Relaxed surfaces of YSc2Au6 (Immm)

Miller indices refer to the conventional cell with roughly a = 10.8 Å, b = 3.6 Å, c = 8.8 Å. A slab's termination, or an adsorbate's site, needn't be the most stable one. Unless it was free, the lattice is the bulk crystal's, which may come from another functional.

A (310) slab (30 Au, 10 Sc and 5 Y atoms), relaxed in r2SCAN:
45
Lattice="8.8421 0 0 -4.4211 7.6524 0 0 0 25.6102" pbc="T T F"
Y 0 2.527 7.554
Sc 4.421 0.045 7.745
Au -1.472 5.148 7.663
Au 1.472 5.148 7.663
Au 3.003 2.567 7.803
Au 5.839 2.567 7.803
Sc 4.421 5.094 7.819
Au -2.975 7.599 7.774
Au 2.975 7.599 7.774
Au 2.969 0.056 10.219
Au 5.873 0.056 10.219
Y 0 5.094 10.214
Au -1.429 2.497 10.272
Au 1.429 2.497 10.272
Sc 4.421 2.58 10.257
Au 3.003 5.109 10.313
Au 5.839 5.109 10.313
Sc 4.421 7.641 10.262
Au 2.963 2.61 12.743
Au 5.88 2.61 12.743
Au 1.421 0.007 12.805
Y 4.421 0.007 12.805
Au 7.422 0.007 12.805
Sc 0 2.537 12.794
Sc 4.421 5.129 12.817
Au -1.459 5.055 12.867
Au 1.459 5.055 12.867
Sc 0 0.025 15.348
Au -1.418 2.557 15.298
Au 1.418 2.557 15.298
Au 2.992 5.169 15.339
Au 5.85 5.169 15.339
Y 4.421 2.571 15.396
Sc 0 5.085 15.353
Au -1.452 7.61 15.392
Au 1.452 7.61 15.392
Au 1.446 0.067 17.837
Au 7.396 0.067 17.837
Sc 0 2.572 17.791
Au -1.418 5.099 17.807
Au 1.418 5.099 17.807
Au 2.949 2.518 17.948
Au 5.893 2.518 17.948
Sc 0 7.62 17.865
Y 4.421 5.139 18.056

A (211) slab (24 Au, 8 Sc and 4 Y atoms), relaxed in r2SCAN:
36
Lattice="7.215 0 0 2.6994 8.4153 0 0 0 25.7559" pbc="T T F"
Au 6.306 4.348 7.776
Au 5.348 1.292 7.925
Sc 7.306 6.939 7.933
Y 0.944 2.019 8.499
Au 1.895 4.892 8.61
Au 2.716 7.627 8.646
Au 3.622 2.781 9.48
Sc 4.519 5.537 9.542
Au 5.444 8.296 9.482
Au 6.284 3.308 10.538
Sc 5.405 0.57 10.552
Au 7.14 6.258 10.633
Au 0.888 1.233 11.43
Y 1.816 4.06 11.443
Au 2.771 6.897 11.459
Au 4.572 4.79 12.31
Au 3.646 1.901 12.419
Sc 5.405 7.576 12.42
Sc 6.323 2.584 13.336
Au 8.082 8.259 13.337
Au 7.155 5.37 13.445
Au 0.926 0.511 14.326
Au 1.742 3.263 14.297
Y 2.696 6.1 14.313
Au 4.588 3.902 15.123
Sc 3.623 1.175 15.204
Au 5.444 6.852 15.218
Sc 7.209 4.623 16.213
Au 6.284 1.864 16.274
Au 8.106 7.379 16.276
Au 1.797 2.533 17.11
Au 2.618 5.269 17.146
Y 3.569 8.141 17.257
Au 3.68 0.452 17.831
Sc 4.422 3.221 17.823
Au 5.422 5.812 17.98
